Relaxed structures from a DFT study of these cases:
- W on In's site near the interface of amorphous Al2O3 on amorphous In3GaZn2O8
- W on In's site with added H near the interface of amorphous Al2O3 on amorphous In3GaZn2O8

They can include metastable forms and reference structures, such as a clean host or a free molecule. Learned potentials proposed many of the starting structures, and made any amorphous part.

A periodic cell (Al52Ga10HIn29O158WZn20, charge +4), relaxed in HSE06:
271
Lattice="11 0 0 0 11 0 0 0 26.1985" pbc="T T T"
O 0.396 10.115 0.218
In 8.361 3.476 0.274
O 7.564 9.4 0.291
In 2.588 3.748 0.57
Zn 6.87 0.157 0.709
Zn 3.576 0.37 0.744
O 5.63 7.122 0.662
O 9.386 5.118 0.973
Ga 5.778 5.22 1.025
In 9.459 9.144 1.038
In 3.577 7.471 1.107
O 6.017 3.159 1.158
O 1.433 7.767 1.207
O 3.897 5.213 1.424
In 0.188 6.082 1.357
Zn 0.043 2.553 1.562
O 9.171 2.289 1.764
O 3.343 9.707 1.78
O 3.362 2.055 1.948
Zn 1.394 9.744 1.931
O 1.093 4.037 2.31
O 9.503 7.525 2.408
O 5.931 0.104 2.454
O 0.918 0.888 2.54
Zn 8.56 5.723 2.588
O 8.977 10.516 2.578
O 6.633 5.6 2.731
In 5.399 2.095 2.77
O 4.082 7.279 3.239
Ga 10.437 0.196 3.445
Zn 4.041 5.104 3.369
Ga 2.372 1.608 3.471
Zn 8.821 2.73 3.558
In 4.31 9.507 3.599
O 0.628 6.572 3.678
O 0.327 9.521 3.659
O 9.392 4.524 4.044
In 7.386 10.636 3.972
Ga 10.262 7.817 4.082
O 7.156 1.848 4.184
O 4.74 3.489 4.17
In 0.621 4.495 4.307
Zn 2.395 7.136 4.284
O 6.161 8.987 4.307
O 3.521 0.373 4.351
In 6.451 6.945 4.354
O 10.091 1.538 4.623
O 1.763 2.612 4.912
O 2.719 5.307 4.872
O 8.529 7.248 4.991
O 3.027 8.69 5.333
Zn 1.257 9.533 5.38
In 6.243 3.092 5.593
O 8.721 10.29 5.613
O 6.749 5.177 5.689
O 10.83 8.22 5.909
In 8.913 5.216 5.978
Zn 4.095 0.54 6.156
In 3.063 3.87 6.217
O 0.037 4.936 6.3
O 6.294 0.305 6.382
In 9.055 1.19 6.394
Zn 1.045 1.608 6.5
O 4.519 2.397 6.645
O 5.477 7.338 6.622
O 7.989 2.996 6.795
In 8.874 8.546 6.787
O 1.398 10.688 6.892
Zn 0.335 6.662 7.049
H 6.122 7.967 7.023
In 3.744 8.35 7.288
Zn 5.845 5.524 7.386
O 10.521 1.797 7.642
O 9.242 6.596 7.615
O 2.042 2.846 7.728
O 4.421 10.38 7.748
O 1.721 7.839 7.928
O 4.144 4.781 8.047
O 7.038 9.041 7.965
W 6.421 10.836 8.087
Ga 0.873 9.575 8.233
O 8.185 0.393 8.349
In 3.906 2.556 8.711
O 5.954 1.582 8.849
O 10.1 9.282 8.784
In 7.735 2.962 8.888
O 6.788 4.875 8.963
In 0.326 3.07 9.101
Zn 8.624 5.703 9.231
O 4.375 8.134 9.336
O 9.457 3.967 9.593
Zn 2.072 7.593 9.912
O 1.711 9.705 9.884
O 3.206 1.082 9.97
In 3.848 10.132 10.012
O 6.02 10.308 9.994
In 9.31 0.13 10.126
In 4.67 5.248 10.083
Ga 10.038 8.129 10.347
In 6.46 8.262 10.286
O 10.807 1.432 10.415
O 1.84 3.777 10.352
O 8.363 7.295 10.378
O 4.609 3.241 10.628
O 0.347 6.915 10.592
Zn 1.447 0.52 10.72
O 7.948 1.765 10.721
Zn 5.973 1.771 11.002
O 3.084 6.394 11.025
O 5.895 6.422 11.248
O 9.752 9.581 11.501
Ga 2.96 2.824 11.592
In 1.364 5.327 11.847
In 9.217 2.881 11.958
Zn 7.858 6.313 12.15
O 3.655 9.556 12.07
O 2.085 1.371 12.335
O 10.846 3.959 12.397
In 4.399 7.449 12.356
O 7.91 4.465 12.537
O 6.177 8.674 12.465
O 5.311 1.265 12.695
O 2.97 4.208 12.782
Zn 5.366 10.383 12.936
O 10.007 1.376 13.309
Ga 9.859 9.004 13.302
O 8.586 7.637 13.395
Ga 0.828 1.449 13.65
O 0.552 8.371 13.685
In 2.373 9.437 13.708
O 0.846 5.686 13.94
O 3.345 7.525 14.026
Al 10.934 4.226 14.134
Ga 5.873 2.081 14.235
O 5.667 3.908 14.227
Al 7.517 4.214 14.262
O 7.699 2.397 14.392
Zn 3.811 4.454 14.425
In 7.081 8.478 14.574
O 1.289 10.955 14.594
O 0.927 2.912 14.738
O 6.258 10.379 14.684
O 9.37 9.938 14.819
O 9.386 4.522 14.907
Al 0.696 7.082 14.924
In 9.111 1.085 15.244
O 7.251 5.718 15.306
O 3.014 9.369 15.724
O 10.139 7.249 15.794
O 5.223 1.559 15.916
O 4.021 5.771 15.926
Al 8.939 5.934 15.928
Al 3.595 7.621 15.894
O 5.592 7.673 15.912
O 1.866 6.856 16.187
Al 6.1 0.039 16.304
O 2.997 3.527 16.267
Al 9.725 8.953 16.303
Al 1.792 10.517 16.312
Al 5.752 5.842 16.387
Al 1.194 2.646 16.517
O 8.033 8.482 16.592
O 10.354 2.079 16.667
Al 2.338 5.187 16.715
O 7.778 0.405 16.778
O 2.023 1.146 16.884
O 0.246 9.7 16.944
Al 4.52 2.862 16.964
O 0.619 4.309 17.052
O 5.736 4.163 17.199
O 5.461 9.827 17.4
Al 9.758 3.551 17.476
O 8.863 5.117 17.48
Al 6.512 8.267 17.49
O 8.026 2.857 17.869
O 6.608 6.404 17.947
O 3.813 7.752 17.852
Al 7.254 4.437 18.116
O 2.557 10.249 18.204
Al 7.892 1.198 18.364
O 4.182 2.014 18.444
Al 4.058 9.399 18.366
O 2.519 5.304 18.456
Al 2.513 1.125 18.717
Al 0.799 9.601 18.688
O 1.394 2.567 18.812
Al 2.691 6.958 18.962
Al 1.101 4.368 19.121
O 6.449 0.581 19.189
O 1.308 7.989 19.18
O 6.803 8.54 19.243
O 10.169 3.487 19.252
O 10.139 9.081 19.308
O 9.316 0.868 19.371
O 0.021 5.732 19.518
O 0.772 0.195 19.577
Al 10.87 1.841 19.575
Al 7.203 6.813 19.684
Al 5.044 1.53 19.95
O 7.488 4.748 19.869
Al 9.415 5.045 20.042
Al 10.652 7.432 19.951
O 8.908 6.809 20.058
O 4.516 9.367 20.149
Al 6.372 9.983 20.312
Al 9.473 10.35 20.289
O 3.344 0.865 20.393
O 3.443 6.783 20.537
O 5.878 2.848 20.932
O 1.868 4.298 20.891
O 5.93 6.4 20.873
O 7.966 10.197 21.094
O 0.444 1.896 21.3
Al 6.108 4.654 21.302
Al 4.823 7.774 21.281
O 5.548 0.368 21.42
Al 0.942 0.18 21.468
Al 3.778 10.477 21.497
Al 2.962 5.494 21.627
O 2.07 9.825 21.583
O 9.767 4.676 21.748
O 0.15 7.418 21.663
O 10.402 10.405 21.769
O 6.166 8.779 21.966
Al 1.413 3.081 22.083
Al 6.433 1.716 22.239
O 4.374 4.582 22.222
Al 1.714 8.142 22.403
Al 0.177 5.747 22.556
O 3.644 8.263 22.59
O 8.127 2.134 22.685
Al 7.589 9.481 22.655
O 7.163 4.765 22.815
O 1.944 6.316 22.792
Al 8.719 3.857 22.901
O 2.797 2.379 22.986
O 0.724 4.059 23.305
O 3.952 10.879 23.331
O 0.989 0.414 23.48
Al 4.15 3.385 23.508
O 9.021 8.84 23.497
Al 10.487 9.977 23.458
O 7.057 10.946 23.65
O 5.588 2.347 23.686
Al 2.632 0.856 23.889
O 0.778 8.793 23.891
O 10.206 5.922 24.033
Al 8.356 1.187 24.209
Al 6.597 5.699 24.229
O 5.067 6.42 24.154
Al 4.156 7.862 24.207
Al 5.391 10.73 24.341
O 9.301 3.502 24.546
Al 9.357 7.35 24.474
O 9.8 0.262 24.6
O 7.641 7.029 24.849
O 5.401 9.04 24.836
Al 10.985 4.14 24.88
Al 0.482 0.72 25.345
O 4.046 3.382 25.297
O 2.862 8.049 25.382
O 2.311 0.771 25.583
O 7.461 1.734 25.644
Al 5.706 2.565 25.584
O 6.621 4.551 25.589
Al 1.077 8.441 25.639
O 5.185 0.717 25.829
O 0.349 2.463 25.827
Al 6.581 8.126 25.794
O 10.325 7.797 25.888
O 1.114 5.008 25.977

A periodic cell (Al52Ga10HIn29O158WZn20, charge +4), relaxed in HSE06:
271
Lattice="11 0 0 0 11 0 0 0 26.1985" pbc="T T T"
O 0.364 10.123 0.213
In 8.338 3.499 0.308
O 7.532 9.428 0.301
In 2.559 3.789 0.589
Zn 6.837 0.182 0.74
O 5.607 7.13 0.663
Zn 3.564 0.392 0.752
O 9.284 5.178 1.01
In 9.427 9.171 1.046
Ga 5.754 5.245 1.055
In 3.543 7.486 1.11
O 5.998 3.192 1.199
O 1.391 7.776 1.198
In 0.113 6.11 1.34
O 3.879 5.221 1.45
Zn 0.011 2.562 1.561
O 9.146 2.318 1.81
O 3.306 9.733 1.776
Zn 1.36 9.752 1.924
O 3.344 2.071 1.968
O 1.054 4.065 2.277
O 9.45 7.567 2.428
O 5.873 0.145 2.472
O 0.846 0.902 2.525
Zn 8.469 5.777 2.639
O 8.933 10.558 2.581
In 5.368 2.141 2.815
O 6.531 5.641 2.824
O 3.999 7.312 3.209
Ga 2.321 1.573 3.442
Zn 4.095 5.168 3.401
Ga 10.389 0.21 3.472
Zn 8.799 2.74 3.614
In 4.273 9.523 3.601
O 0.584 6.6 3.671
O 0.297 9.543 3.656
O 9.385 4.536 4.024
In 7.334 10.634 3.978
Ga 10.234 7.851 4.091
O 7.13 1.858 4.197
O 4.685 3.494 4.287
In 0.605 4.53 4.271
Zn 2.352 7.148 4.265
O 6.127 8.992 4.271
O 3.386 0.337 4.378
In 6.401 6.954 4.529
O 10.093 1.512 4.731
O 1.697 2.616 4.848
O 2.692 5.319 4.862
O 8.526 7.233 5.021
O 3.021 8.688 5.328
Zn 1.271 9.547 5.347
O 8.748 10.206 5.554
In 6.189 2.95 5.71
O 6.819 5.019 5.74
O 10.857 8.245 5.916
In 8.926 5.241 5.956
In 3.093 3.765 6.065
Zn 3.575 0.426 6.303
O 0.018 4.925 6.272
O 6.433 0.291 6.363
Zn 0.829 1.683 6.395
In 8.966 1.048 6.453
O 5.506 7.222 6.529
O 4.384 2.227 6.702
In 8.898 8.532 6.818
O 7.949 2.828 6.877
O 1.569 10.756 6.852
Zn 0.369 6.65 7.023
In 3.844 8.195 7.213
Zn 5.857 5.512 7.37
H 6.401 8.226 7.373
O 1.899 2.901 7.616
O 9.315 6.596 7.62
O 4.477 10.282 7.706
O 10.456 1.57 7.763
O 1.788 7.816 7.879
O 6.994 8.828 7.926
O 4.183 4.711 8.081
W 6.301 10.944 8.084
Ga 0.993 9.564 8.173
O 8.142 0.075 8.37
In 3.695 2.674 8.745
O 10.22 9.266 8.745
O 5.971 1.591 8.768
In 7.784 3.027 8.918
O 6.839 4.909 8.982
In 0.335 3.032 9.086
Zn 8.697 5.738 9.229
O 4.36 8.078 9.321
O 9.534 3.995 9.574
Zn 2.21 7.523 9.842
O 3.228 1.034 9.889
O 1.748 9.7 9.857
In 9.419 0.098 9.998
In 3.871 10.078 10.006
O 6.031 10.261 9.97
In 4.801 5.214 10.092
O 1.964 3.663 10.293
Ga 10.167 8.127 10.331
In 6.543 8.254 10.268
O 8.47 7.311 10.387
O 10.822 1.454 10.485
O 4.672 3.197 10.644
O 0.467 6.894 10.557
Zn 1.485 0.514 10.7
O 7.972 1.778 10.654
O 3.178 6.323 11.026
Zn 6.055 1.844 11.08
O 5.986 6.431 11.252
O 9.852 9.588 11.466
Ga 3.04 2.78 11.639
In 1.441 5.303 11.821
In 9.295 2.833 11.929
Zn 7.941 6.295 12.143
O 3.687 9.539 12.064
O 2.136 1.327 12.332
In 4.458 7.443 12.346
O 10.921 3.938 12.35
O 7.962 4.425 12.492
O 6.22 8.685 12.457
O 5.312 1.269 12.711
O 2.993 4.168 12.803
Zn 5.392 10.382 12.925
O 10.044 1.378 13.321
Ga 9.896 9.012 13.271
O 8.624 7.643 13.378
Ga 0.87 1.431 13.649
O 0.58 8.365 13.674
In 2.405 9.418 13.702
O 0.877 5.682 13.904
O 3.392 7.512 14.012
Al 10.976 4.214 14.095
O 5.698 3.901 14.188
Al 7.553 4.197 14.224
Ga 5.893 2.074 14.257
O 7.719 2.382 14.39
Zn 3.846 4.453 14.435
In 7.115 8.486 14.561
O 1.321 10.939 14.591
O 0.958 2.903 14.726
O 6.278 10.386 14.679
O 9.393 9.932 14.799
O 9.419 4.52 14.851
Al 0.716 7.068 14.902
In 9.131 1.075 15.247
O 7.279 5.704 15.275
O 3.038 9.355 15.719
O 10.159 7.236 15.775
O 5.237 1.556 15.928
O 4.05 5.765 15.926
Al 8.969 5.912 15.895
Al 3.622 7.611 15.887
O 5.623 7.669 15.9
O 1.889 6.842 16.163
Al 6.116 0.032 16.305
O 3.017 3.525 16.267
Al 9.749 8.941 16.284
Al 1.817 10.506 16.312
Al 5.786 5.839 16.371
Al 1.21 2.643 16.512
O 8.056 8.49 16.581
O 10.371 2.077 16.66
Al 2.353 5.181 16.714
O 7.792 0.401 16.78
O 2.037 1.141 16.881
O 0.262 9.692 16.935
Al 4.534 2.861 16.975
O 0.634 4.305 17.044
O 5.759 4.157 17.183
O 8.876 5.099 17.446
O 5.474 9.819 17.394
Al 9.773 3.539 17.479
Al 6.536 8.265 17.482
O 3.825 7.744 17.848
O 8.04 2.849 17.874
O 6.632 6.401 17.933
Al 7.271 4.431 18.108
O 2.57 10.242 18.196
Al 7.897 1.192 18.369
Al 4.072 9.392 18.363
O 4.189 2.018 18.453
O 2.527 5.303 18.455
Al 2.518 1.12 18.721
Al 0.806 9.599 18.684
O 1.401 2.566 18.809
Al 2.7 6.957 18.962
Al 1.108 4.366 19.123
O 6.45 0.578 19.19
O 1.313 7.985 19.17
O 6.81 8.537 19.239
O 10.178 3.484 19.253
O 10.146 9.082 19.306
O 9.324 0.861 19.371
O 0.024 5.729 19.514
O 0.787 0.196 19.571
Al 10.878 1.837 19.574
Al 7.207 6.807 19.68
O 7.494 4.75 19.861
Al 10.656 7.43 19.943
Al 5.047 1.53 19.959
Al 9.418 5.043 20.046
O 8.913 6.807 20.048
O 4.519 9.365 20.148
Al 6.371 9.98 20.312
Al 9.469 10.342 20.29
O 3.346 0.862 20.396
O 3.44 6.785 20.542
O 5.875 2.852 20.942
O 1.865 4.299 20.893
O 5.927 6.4 20.866
O 7.962 10.2 21.098
O 0.445 1.895 21.298
Al 6.098 4.657 21.311
Al 4.82 7.774 21.287
O 5.547 0.371 21.425
Al 0.941 0.18 21.469
Al 3.777 10.475 21.504
Al 2.953 5.499 21.634
O 2.067 9.827 21.584
O 0.147 7.421 21.656
O 9.757 4.677 21.75
O 10.4 10.405 21.766
O 6.161 8.783 21.968
Al 1.403 3.086 22.086
O 4.364 4.586 22.229
Al 6.421 1.723 22.259
Al 1.702 8.148 22.406
Al 0.161 5.758 22.562
O 3.636 8.272 22.59
O 8.113 2.153 22.703
Al 7.572 9.501 22.665
O 7.149 4.782 22.826
O 1.931 6.32 22.798
Al 8.706 3.878 22.916
O 2.782 2.389 22.998
O 0.702 4.063 23.305
O 3.943 10.891 23.336
O 0.977 0.416 23.482
Al 4.132 3.398 23.523
O 9.002 8.858 23.504
Al 10.472 9.99 23.459
O 5.572 2.365 23.701
O 7.038 10.97 23.657
Al 2.618 0.863 23.897
O 0.756 8.796 23.891
O 10.168 5.938 24.019
Al 8.339 1.213 24.231
Al 6.573 5.709 24.244
O 5.043 6.43 24.15
Al 4.139 7.875 24.212
Al 5.375 10.75 24.358
Al 9.328 7.364 24.476
O 9.783 0.28 24.598
O 9.277 3.518 24.567
O 5.38 9.056 24.844
Al 10.972 4.12 24.881
O 7.613 7.044 24.858
Al 0.465 0.725 25.349
O 4.018 3.4 25.314
O 2.839 8.057 25.383
O 2.291 0.776 25.589
Al 5.689 2.6 25.604
O 6.584 4.554 25.601
Al 1.048 8.446 25.64
O 7.443 1.758 25.67
O 5.168 0.743 25.84
O 0.325 2.466 25.826
Al 6.56 8.143 25.807
O 10.288 7.807 25.895
O 1.063 5.024 25.974

A periodic cell (Al52Ga10HIn29O158WZn20, charge +3, net moment 1 μB), relaxed in HSE06:
271
Lattice="11 0 0 0 11 0 0 0 26.1985" pbc="T T T"
O 0.389 10.117 0.214
In 8.346 3.48 0.283
O 7.555 9.407 0.283
In 2.583 3.745 0.586
O 5.61 7.124 0.646
Zn 6.87 0.162 0.731
Zn 3.568 0.369 0.749
O 9.37 5.125 0.972
Ga 5.771 5.227 1.031
In 3.553 7.468 1.101
In 9.436 9.13 1.067
O 6.011 3.158 1.155
O 1.406 7.762 1.195
O 3.891 5.21 1.419
In 0.18 6.066 1.379
Zn 0.032 2.53 1.57
O 9.157 2.292 1.766
O 3.325 9.707 1.771
O 3.347 2.051 1.944
Zn 1.377 9.742 1.936
O 1.078 4.027 2.303
O 9.475 7.515 2.428
O 5.923 0.104 2.457
O 0.901 0.874 2.548
Zn 8.553 5.701 2.608
O 8.949 10.514 2.587
O 6.62 5.617 2.732
In 5.392 2.093 2.773
O 4.017 7.28 3.206
Zn 4.059 5.131 3.376
Ga 10.418 0.17 3.462
Ga 2.365 1.593 3.474
Zn 8.817 2.709 3.573
In 4.284 9.485 3.6
O 0.6 6.55 3.665
O 0.309 9.5 3.658
In 7.359 10.633 4.017
O 4.757 3.508 4.147
O 9.389 4.508 4.052
Ga 10.233 7.792 4.112
O 7.141 1.842 4.178
O 3.514 0.364 4.343
In 0.624 4.476 4.311
Zn 2.359 7.127 4.28
O 6.149 8.956 4.257
In 6.498 6.937 4.401
O 10.075 1.517 4.626
O 1.768 2.612 4.905
O 2.719 5.305 4.869
O 8.542 7.223 5.028
O 3.006 8.677 5.316
Zn 1.235 9.515 5.388
In 6.247 3.096 5.59
O 8.721 10.262 5.625
O 6.747 5.177 5.689
O 10.822 8.198 5.921
In 8.927 5.142 6.019
Zn 4.117 0.535 6.151
In 3.061 3.887 6.238
O 6.233 0.233 6.338
O 0.072 4.918 6.297
In 9.074 1.158 6.425
Zn 1.072 1.613 6.504
O 4.525 2.41 6.612
O 5.511 7.36 6.646
O 8.03 3.027 6.746
In 8.872 8.526 6.857
O 1.313 10.685 6.885
Zn 0.336 6.644 7.063
H 6.149 7.974 7.101
In 3.752 8.356 7.275
Zn 5.863 5.532 7.394
O 10.537 1.908 7.589
O 9.276 6.532 7.635
O 2.085 2.825 7.742
O 4.313 10.368 7.741
O 1.731 7.824 7.923
O 4.158 4.788 8.043
O 7.102 8.949 8.048
W 6.406 10.851 8.073
Ga 0.881 9.553 8.239
O 8.224 0.481 8.357
In 3.963 2.549 8.704
O 5.975 1.663 8.846
O 10.119 9.244 8.794
In 7.763 2.897 8.864
O 6.81 4.849 8.952
In 0.346 3.054 9.113
Zn 8.63 5.664 9.255
O 4.354 8.125 9.342
O 9.45 3.919 9.65
Zn 2.144 7.581 9.901
O 1.735 9.706 9.877
O 3.219 1.123 10.017
In 3.863 10.158 9.972
O 6.019 10.328 9.99
In 9.276 0.117 10.142
In 4.716 5.246 10.079
In 6.505 8.266 10.17
O 10.814 1.393 10.381
O 1.835 3.776 10.358
O 8.415 7.267 10.395
Ga 10.08 8.109 10.357
O 4.622 3.259 10.642
O 0.413 6.922 10.612
Zn 1.446 0.491 10.726
O 7.952 1.73 10.79
Zn 5.98 1.774 10.986
O 3.127 6.37 11.044
O 5.937 6.46 11.206
O 9.78 9.569 11.508
Ga 2.969 2.787 11.564
In 1.394 5.32 11.849
In 9.226 2.915 11.918
Zn 7.859 6.336 12.141
O 3.67 9.576 12.053
O 2.071 1.352 12.338
In 4.436 7.496 12.311
O 10.851 3.976 12.401
O 6.218 8.691 12.453
O 7.92 4.486 12.552
O 5.308 1.281 12.693
O 2.949 4.151 12.791
Zn 5.401 10.398 12.894
O 10.004 1.403 13.312
Ga 9.871 9.001 13.303
O 8.606 7.628 13.424
Ga 0.823 1.452 13.649
O 0.567 8.377 13.699
In 2.394 9.446 13.695
O 0.867 5.683 13.958
O 3.392 7.543 14.006
Al 10.94 4.228 14.134
Ga 5.87 2.094 14.228
O 5.67 3.922 14.232
Al 7.524 4.22 14.265
O 7.69 2.41 14.426
Zn 3.816 4.47 14.397
In 7.077 8.489 14.553
O 1.293 10.954 14.593
O 0.922 2.91 14.747
O 6.26 10.39 14.676
O 9.38 9.946 14.816
O 9.4 4.526 14.927
Al 0.703 7.085 14.928
In 9.114 1.095 15.235
O 7.258 5.717 15.318
O 3.016 9.371 15.724
O 10.151 7.253 15.81
O 5.221 1.565 15.914
O 4.026 5.771 15.914
Al 8.945 5.944 15.932
Al 3.607 7.626 15.874
O 5.599 7.676 15.91
O 1.881 6.863 16.185
Al 6.103 0.047 16.293
O 2.993 3.529 16.277
Al 9.727 8.959 16.296
Al 1.79 10.518 16.302
Al 5.754 5.843 16.381
Al 1.195 2.649 16.519
O 8.037 8.487 16.587
O 10.354 2.079 16.679
Al 2.348 5.191 16.708
O 7.779 0.41 16.776
O 2.02 1.145 16.888
O 0.246 9.705 16.945
Al 4.519 2.866 16.96
O 0.62 4.312 17.065
O 5.731 4.169 17.205
O 5.464 9.835 17.394
Al 9.758 3.558 17.47
O 8.865 5.127 17.489
Al 6.516 8.273 17.48
O 3.821 7.754 17.85
O 8.024 2.865 17.869
O 6.609 6.408 17.946
Al 7.252 4.445 18.113
O 2.558 10.251 18.209
Al 7.891 1.204 18.357
O 4.182 2.017 18.444
Al 4.061 9.403 18.356
O 2.521 5.31 18.452
Al 2.513 1.127 18.716
Al 0.801 9.606 18.686
O 1.396 2.57 18.817
Al 2.692 6.965 18.955
Al 1.096 4.373 19.107
O 6.449 0.587 19.188
O 1.307 7.992 19.176
O 6.802 8.546 19.237
O 10.167 3.49 19.25
O 10.138 9.085 19.309
O 9.313 0.872 19.37
O 0.018 5.737 19.514
O 0.768 0.199 19.578
Al 10.869 1.845 19.57
Al 7.199 6.819 19.68
Al 5.043 1.534 19.948
O 7.484 4.752 19.87
Al 10.65 7.436 19.947
Al 9.412 5.049 20.036
O 8.904 6.814 20.056
O 4.514 9.371 20.145
Al 6.368 9.988 20.305
Al 9.47 10.354 20.286
O 3.342 0.87 20.394
O 3.437 6.788 20.535
O 5.875 2.851 20.933
O 1.858 4.305 20.889
O 5.924 6.405 20.868
O 7.962 10.201 21.09
O 0.436 1.901 21.299
Al 6.104 4.659 21.3
Al 4.816 7.779 21.279
O 5.545 0.371 21.416
Al 0.935 0.185 21.472
Al 3.773 10.48 21.495
Al 2.954 5.498 21.624
O 2.064 9.829 21.579
O 9.761 4.681 21.745
O 0.147 7.422 21.658
O 10.395 10.409 21.768
O 6.16 8.783 21.961
Al 1.403 3.088 22.081
Al 6.427 1.719 22.241
O 4.366 4.583 22.216
Al 1.706 8.147 22.402
Al 0.167 5.753 22.56
O 3.636 8.27 22.586
O 8.121 2.142 22.686
Al 7.579 9.489 22.652
O 7.155 4.772 22.815
O 1.937 6.319 22.792
Al 8.714 3.867 22.904
O 2.788 2.388 22.984
O 0.71 4.062 23.308
O 3.948 10.887 23.327
O 0.987 0.417 23.474
Al 4.143 3.391 23.509
O 9.008 8.844 23.49
Al 10.475 9.977 23.456
O 7.047 10.955 23.644
O 5.58 2.352 23.684
Al 2.627 0.864 23.888
O 0.765 8.795 23.889
O 10.186 5.934 24.025
O 5.05 6.42 24.134
Al 8.35 1.194 24.21
Al 6.583 5.705 24.23
Al 4.143 7.864 24.205
Al 5.383 10.736 24.345
O 9.292 3.506 24.549
Al 9.339 7.358 24.475
O 9.794 0.267 24.591
O 7.622 7.038 24.843
O 5.389 9.043 24.829
Al 10.981 4.122 24.89
Al 0.476 0.713 25.347
O 4.035 3.382 25.295
O 2.845 8.049 25.375
O 2.306 0.775 25.58
O 7.453 1.736 25.643
Al 5.695 2.565 25.588
O 6.61 4.558 25.588
Al 1.054 8.443 25.642
O 5.178 0.719 25.83
O 0.334 2.453 25.827
Al 6.568 8.134 25.795
O 10.297 7.813 25.886
O 1.103 5 25.98
